Relaxed structures from a DFT study of these cases:
- WOCl4 adsorbed on a full inhibitor layer of butanethiol (bound by BuSH → C4H9* + S* + ½ H2; 2.7 per nm²) on bare W(110)
- the reaction WOCl4 → WOCl3* + Cl* at a full inhibitor layer of butanethiol (bound by BuSH → C4H9* + S* + ½ H2; 2.7 per nm²) on bare W(110)
- WOCl4 adsorbed on a full inhibitor layer of butanethiol (bound by BuSH → C4H9* + S* + ½ H2; 2.7 per nm²), less one molecule per cell, on bare W(110)
- the reaction WOCl4 → WOCl3* + Cl* at a full inhibitor layer of butanethiol (bound by BuSH → C4H9* + S* + ½ H2; 2.7 per nm²), less one molecule per cell, on bare W(110)

They can include metastable forms and reference structures, such as a clean host or a free molecule. Learned potentials proposed many of the starting structures, and made any amorphous part.

A slab (C12Cl4H27OS3W85), relaxed in r2SCAN+rVV10 with the first 42 atoms held:
132
Lattice="12.9382 0 0 -5.9863 11.47 0 0 0 25" pbc="T T F"
W 3.862 0.273 6
W 11.586 0.819 6
W 6.373 1.365 6
W 1.159 1.912 6
W 8.883 2.458 6
W 3.669 3.004 6
W -1.545 3.55 6
W 6.179 4.096 6
W 0.965 4.643 6
W 8.69 5.189 6
W 3.476 5.735 6
W -1.738 6.281 6
W 5.986 6.827 6
W 0.772 7.374 6
W 8.497 7.92 6
W 3.283 8.466 6
W -1.931 9.012 6
W 5.793 9.558 6
W 0.579 10.104 6
W -4.635 10.651 6
W 3.09 11.197 6
W 0 0 8.235
W 7.724 0.546 8.235
W 2.51 1.092 8.235
W 10.235 1.639 8.235
W 5.021 2.185 8.235
W -0.193 2.731 8.235
W 7.531 3.277 8.235
W 2.317 3.823 8.235
W 10.042 4.37 8.235
W 4.828 4.916 8.235
W -0.386 5.462 8.235
W 7.338 6.008 8.235
W 2.124 6.554 8.235
W -3.09 7.101 8.235
W 4.635 7.647 8.235
W -0.579 8.193 8.235
W 7.145 8.739 8.235
W 1.931 9.285 8.235
W -3.283 9.832 8.235
W 4.441 10.378 8.235
W -0.772 10.924 8.235
W -1.543 3.548 10.402
W 5.956 6.827 10.429
W 3.883 0.268 10.475
W 11.597 0.82 10.471
W 6.373 1.347 10.49
W 1.166 1.893 10.465
W 8.876 2.448 10.493
W 3.663 3.008 10.472
W 6.178 4.097 10.502
W 0.98 4.636 10.468
W 8.687 5.213 10.458
W 3.47 5.742 10.477
W -1.743 6.291 10.5
W 0.77 7.371 10.483
W 8.489 7.922 10.477
W 3.273 8.461 10.472
W -1.947 9 10.519
W 5.799 9.568 10.466
W 0.584 10.112 10.462
W -4.63 10.659 10.505
W 3.105 11.197 10.464
W -0.236 2.78 12.598
W 7.606 3.341 12.637
W 2.303 3.816 12.605
W 10.075 4.301 12.586
W -0.42 5.444 12.649
W 7.253 6.051 12.632
W 7.082 8.698 12.602
W 1.944 9.236 12.588
W 4.458 10.422 12.615
W 0.067 0.028 12.731
W 7.733 0.489 12.725
W 2.622 1.07 12.658
W 10.273 1.619 12.683
W 4.996 2.196 12.707
W 4.824 4.928 12.682
W 2.121 6.532 12.718
W 4.614 7.67 12.663
W -0.583 8.209 12.682
W -3.345 9.82 12.732
W -3.15 7.036 12.752
W -0.751 10.902 12.766
O 6.88 1.997 13.957
S 1.174 1.972 14.34
S 8.614 5.061 14.349
C -5.132 9.896 14.347
C 9.555 0.34 14.397
S -1.369 6.784 14.435
C 2.829 7.885 14.385
H 10.659 2.297 14.547
H 1.752 5.915 14.591
H 2.398 8.902 14.636
H 7.095 9.047 14.622
H 8.492 0.159 14.72
H 3.906 7.974 14.714
H 7.195 10.791 14.687
H 4.075 10.855 14.722
H -2.952 9.566 14.766
W 5.447 0.922 14.931
Cl 4.81 3.669 14.889
C 10.091 1.518 15.192
C 2.124 6.832 15.217
Cl -0.463 9.984 15.193
C -3.94 9.783 15.286
H 9.249 2.096 15.577
H 1.18 7.231 15.596
H 8.684 7.715 15.794
H -3.758 10.741 15.771
H 11.909 0.61 15.883
H 3.936 5.929 15.915
H 2.104 4.216 16.196
C 11.075 1.184 16.302
H -0.859 3.105 16.279
C 2.959 6.203 16.322
C -4.123 8.668 16.318
Cl 3.738 0.976 16.484
Cl 7.092 1.033 16.682
H -2.056 8.283 16.845
H 7.871 8.87 16.839
C 2.278 4.994 16.945
H 10.56 0.532 17.016
C 11.588 2.439 16.994
H 3.136 6.976 17.079
C -2.989 8.574 17.326
H 1.312 5.265 17.378
H 10.764 2.989 17.454
H 2.894 4.555 17.73
H -0.627 2.194 17.772
H -2.823 9.532 17.823
H -3.22 7.829 18.088

A slab (C12Cl4H27OS3W85), relaxed in r2SCAN+rVV10 with the first 42 atoms held:
132
Lattice="12.9382 0 0 -5.9863 11.47 0 0 0 25" pbc="T T F"
W 3.862 0.273 6
W 11.586 0.819 6
W 6.373 1.365 6
W 1.159 1.912 6
W 8.883 2.458 6
W 3.669 3.004 6
W -1.545 3.55 6
W 6.179 4.096 6
W 0.965 4.643 6
W 8.69 5.189 6
W 3.476 5.735 6
W -1.738 6.281 6
W 5.986 6.827 6
W 0.772 7.374 6
W 8.497 7.92 6
W 3.283 8.466 6
W -1.931 9.012 6
W 5.793 9.558 6
W 0.579 10.104 6
W -4.635 10.651 6
W 3.09 11.197 6
W 0 0 8.235
W 7.724 0.546 8.235
W 2.51 1.092 8.235
W 10.235 1.639 8.235
W 5.021 2.185 8.235
W -0.193 2.731 8.235
W 7.531 3.277 8.235
W 2.317 3.823 8.235
W 10.042 4.37 8.235
W 4.828 4.916 8.235
W -0.386 5.462 8.235
W 7.338 6.008 8.235
W 2.124 6.554 8.235
W -3.09 7.101 8.235
W 4.635 7.647 8.235
W -0.579 8.193 8.235
W 7.145 8.739 8.235
W 1.931 9.285 8.235
W -3.283 9.832 8.235
W 4.441 10.378 8.235
W -0.772 10.924 8.235
W -1.544 3.529 10.413
W 5.964 6.822 10.433
W 3.857 0.276 10.517
W 11.586 0.809 10.457
W 6.387 1.352 10.492
W 1.164 1.904 10.482
W 8.877 2.448 10.495
W 3.655 2.992 10.471
W 6.185 4.108 10.474
W 0.968 4.641 10.458
W 8.684 5.188 10.475
W 3.478 5.758 10.464
W -1.745 6.282 10.506
W 0.771 7.381 10.474
W 8.494 7.912 10.475
W 3.276 8.47 10.466
W -1.941 9.011 10.51
W 5.799 9.548 10.453
W 0.576 10.121 10.459
W -4.617 10.665 10.501
W 3.096 11.2 10.471
W 5.018 2.232 12.599
W -0.228 2.721 12.606
W 2.334 3.905 12.57
W 10.076 4.261 12.592
W -0.431 5.467 12.641
W 7.247 6.028 12.639
W -0.568 8.222 12.643
W 7.095 8.679 12.607
W 1.932 9.272 12.603
W 4.47 10.386 12.606
W -5.934 11.43 12.627
W 7.763 0.534 12.714
W 10.304 1.588 12.706
W 7.578 3.291 12.709
W 4.835 4.91 12.678
W 2.116 6.573 12.694
W 4.616 7.658 12.659
W -3.33 9.779 12.723
W -0.744 10.928 12.743
W -3.137 7.018 12.751
W 2.575 1.106 12.91
S 8.672 5.112 14.346
C -5.064 9.91 14.332
S 1.255 2.824 14.399
S -1.341 6.863 14.435
C 2.834 7.917 14.36
C 9.846 0.197 14.498
H 10.838 2.213 14.587
H 1.853 5.928 14.638
H 2.413 8.943 14.618
H 7.116 9.103 14.613
H -5.588 10.864 14.648
H 3.92 8.015 14.673
H -2.88 9.537 14.704
H 4.461 10.734 14.717
O 2.976 0.877 14.948
Cl 7.286 1.964 14.869
H 2.853 11.431 14.874
W 4.727 1.203 14.962
Cl 4.585 3.707 14.98
C 2.16 6.871 15.232
C 10.414 1.377 15.266
C -3.868 9.699 15.258
Cl -0.524 10.452 15.265
H 1.204 7.254 15.595
H 8.642 7.619 15.624
H 12.441 0.788 15.691
H 9.601 1.89 15.781
H -3.67 10.607 15.823
H 4.017 6.1 15.978
C 11.548 1.094 16.245
C -4.03 8.509 16.2
C 3.036 6.372 16.377
H -0.843 3.177 16.469
H -3.064 8.303 16.669
H 2.606 5.46 16.799
H 6.872 8.968 16.824
H 11.255 0.248 16.878
C -1.076 2.314 17.098
H 3.646 8.347 17.059
Cl 5.119 1.546 17.305
C 7.857 8.788 17.266
C 3.185 7.438 17.456
H -0.215 2.132 17.743
H 11.011 2.577 17.728
H 2.215 7.715 17.875
H 7.759 7.939 17.943
H -4.815 9.666 17.86
H 3.813 7.078 18.27

A slab (C12Cl4H27OS3W85), relaxed in r2SCAN+rVV10 with the first 42 atoms held:
132
Lattice="12.9382 0 0 -5.9863 11.47 0 0 0 25" pbc="T T F"
W 3.862 0.273 6
W 11.586 0.819 6
W 6.373 1.365 6
W 1.159 1.912 6
W 8.883 2.458 6
W 3.669 3.004 6
W -1.545 3.55 6
W 6.179 4.096 6
W 0.965 4.643 6
W 8.69 5.189 6
W 3.476 5.735 6
W -1.738 6.281 6
W 5.986 6.827 6
W 0.772 7.374 6
W 8.497 7.92 6
W 3.283 8.466 6
W -1.931 9.012 6
W 5.793 9.558 6
W 0.579 10.104 6
W -4.635 10.651 6
W 3.09 11.197 6
W 0 0 8.235
W 7.724 0.546 8.235
W 2.51 1.092 8.235
W 10.235 1.639 8.235
W 5.021 2.185 8.235
W -0.193 2.731 8.235
W 7.531 3.277 8.235
W 2.317 3.823 8.235
W 10.042 4.37 8.235
W 4.828 4.916 8.235
W -0.386 5.462 8.235
W 7.338 6.008 8.235
W 2.124 6.554 8.235
W -3.09 7.101 8.235
W 4.635 7.647 8.235
W -0.579 8.193 8.235
W 7.145 8.739 8.235
W 1.931 9.285 8.235
W -3.283 9.832 8.235
W 4.441 10.378 8.235
W -0.772 10.924 8.235
W 3.886 0.259 10.45
W -1.547 3.546 10.406
W 5.961 6.833 10.416
W 0.581 10.103 10.448
W 11.598 0.821 10.465
W 6.377 1.365 10.498
W 1.173 1.905 10.468
W 8.875 2.456 10.487
W 3.667 3.006 10.496
W 6.173 4.087 10.508
W 0.967 4.638 10.453
W 8.674 5.189 10.484
W 3.461 5.727 10.489
W -1.748 6.292 10.507
W 0.767 7.365 10.487
W 8.493 7.921 10.478
W 3.277 8.464 10.465
W -1.938 8.997 10.509
W 5.804 9.569 10.463
W -4.63 10.655 10.485
W 3.106 11.207 10.465
W 7.823 0.483 12.647
W 2.595 1.029 12.6
W -0.236 2.786 12.59
W 10.06 4.272 12.591
W 4.834 4.97 12.627
W -0.422 5.444 12.646
W 7.234 6.038 12.634
W 7.101 8.692 12.6
W 1.958 9.23 12.585
W 4.486 10.431 12.621
W 0.061 0.029 12.721
W 10.276 1.632 12.706
W 5.023 2.135 12.734
W 2.302 3.781 12.689
W 2.115 6.554 12.7
W 4.617 7.678 12.659
W -0.597 8.246 12.708
W -3.338 9.82 12.723
W -0.725 10.953 12.724
W 7.544 3.321 12.773
W -3.135 7.047 12.758
S 1.158 1.908 14.324
S 8.708 5.249 14.338
C -5.069 9.924 14.344
C 9.542 0.324 14.351
S -1.348 6.742 14.429
C 2.855 7.9 14.375
H 8.44 0.195 14.622
H 10.697 2.217 14.631
Cl 4.015 3.741 14.554
H 1.793 5.94 14.639
H 2.456 8.925 14.636
H 7.205 10.796 14.65
H 3.937 7.97 14.701
H 7.234 9.047 14.676
H -2.835 9.896 14.659
H 3.989 10.791 14.662
Cl -0.376 9.682 15.041
W 5.727 0.654 15.117
C 10.127 1.411 15.235
Cl 6.96 2.752 15.217
C 2.138 6.872 15.234
C -3.829 9.977 15.225
H 1.188 7.286 15.578
H 9.317 1.985 15.688
H -3.73 10.97 15.67
H 11.927 0.395 15.814
O 4.21 0.908 15.839
H -3.942 7.914 15.82
H 3.913 5.964 16.041
C 11.113 0.947 16.295
C -3.786 8.889 16.294
H -0.788 2.845 16.444
C 2.944 6.32 16.402
H 1.959 4.386 16.469
H -2.786 8.869 16.734
Cl 7.307 0.113 16.854
H 10.588 0.243 16.949
H 7.094 9.138 16.967
C 11.666 2.115 17.098
C 2.197 5.217 17.139
H 3.148 7.156 17.079
C 8.108 9.133 17.377
H 1.255 5.591 17.548
H 10.866 2.625 17.639
H -0.532 1.778 17.826
H -4.664 10.094 17.87
H 2.79 4.819 17.963
H 8.15 8.353 18.138
